Relaxed surfaces of BaAs26La27 (Pm-3m)

Miller indices refer to the conventional cell with roughly a = 11.3 Å. A slab's termination, or an adsorbate's site, needn't be the most stable one. Unless it was free, the lattice is the bulk crystal's, which may come from another functional.

A (110) slab (52 As, 2 Ba and 54 La atoms), relaxed in r2SCAN+rVV10 with the first 36 atoms held:
108
Lattice="11.2135 0 0 0 15.8582 0 0 0 29.5742" pbc="T T F"
As 0 2.39 13.213
As 0 13.468 13.213
As 0 7.929 13.43
As 3.771 7.929 13.418
As 7.442 7.929 13.418
La 5.607 0 13.461
As 3.763 2.661 13.483
As 7.451 2.661 13.483
La 1.866 5.284 13.468
La 5.607 5.271 13.48
La 9.348 5.284 13.468
La 1.866 10.575 13.468
La 5.607 10.587 13.48
La 9.348 10.575 13.468
As 3.763 13.198 13.483
As 7.451 13.198 13.483
La 2.067 0 13.745
La 9.147 0 13.745
La 2.067 7.929 15.829
La 9.147 7.929 15.829
As 0 0 16.144
La 1.866 2.645 16.106
La 9.348 2.645 16.106
La 5.607 2.658 16.094
As 3.763 5.269 16.091
As 7.451 5.269 16.091
La 5.607 7.929 16.113
As 3.763 10.59 16.091
As 7.451 10.59 16.091
La 1.866 13.213 16.106
La 5.607 13.201 16.094
La 9.348 13.213 16.106
As 3.771 0 16.156
As 7.442 0 16.156
As 0 5.539 16.361
As 0 10.319 16.361
La 2.09 0 7.793
La 9.124 0 7.793
As 0 7.929 8.012
As 3.833 7.929 7.992
As 7.38 7.929 7.992
As 3.707 2.622 8.056
As 7.507 2.622 8.056
As 3.707 13.236 8.056
As 7.507 13.236 8.056
La 5.607 4.872 8.287
La 1.985 5.706 8.256
La 9.229 5.706 8.256
La 1.985 10.153 8.256
La 9.229 10.153 8.256
La 5.607 10.986 8.287
La 5.607 0 8.577
As 0 1.998 8.589
As 0 13.86 8.589
La 5.607 7.929 10.549
La 2.069 2.904 10.678
La 9.145 2.904 10.678
As 0 5.364 10.685
As 0 10.494 10.685
La 2.069 12.954 10.678
La 9.145 12.954 10.678
As 3.437 0 10.761
As 7.777 0 10.761
As 3.781 5.348 10.779
As 7.432 5.348 10.779
As 3.781 10.511 10.779
As 7.432 10.511 10.779
Ba 0 0 10.99
La 1.864 7.929 11.043
La 9.349 7.929 11.043
La 5.607 2.635 11.085
La 5.607 13.224 11.085
La 1.864 0 18.531
La 9.349 0 18.531
La 5.607 5.294 18.489
La 5.607 10.564 18.489
Ba 0 7.929 18.584
As 3.781 2.582 18.795
As 7.432 2.582 18.795
As 3.437 7.929 18.813
As 7.777 7.929 18.813
As 3.781 13.277 18.795
As 7.432 13.277 18.795
As 0 2.565 18.889
La 2.069 5.025 18.896
La 9.145 5.025 18.896
La 2.069 10.834 18.896
La 9.145 10.834 18.896
As 0 13.293 18.889
La 5.607 0 19.025
As 0 5.931 20.985
La 5.607 7.929 20.997
As 0 9.927 20.985
La 1.985 2.223 21.318
La 9.229 2.223 21.318
La 5.607 3.057 21.288
La 5.607 12.801 21.288
La 1.985 13.635 21.318
La 9.229 13.635 21.318
As 3.707 5.307 21.518
As 7.507 5.307 21.518
As 3.707 10.551 21.518
As 7.507 10.551 21.518
As 0 0 21.563
As 3.833 0 21.583
As 7.38 0 21.583
La 2.09 7.929 21.782
La 9.124 7.929 21.782
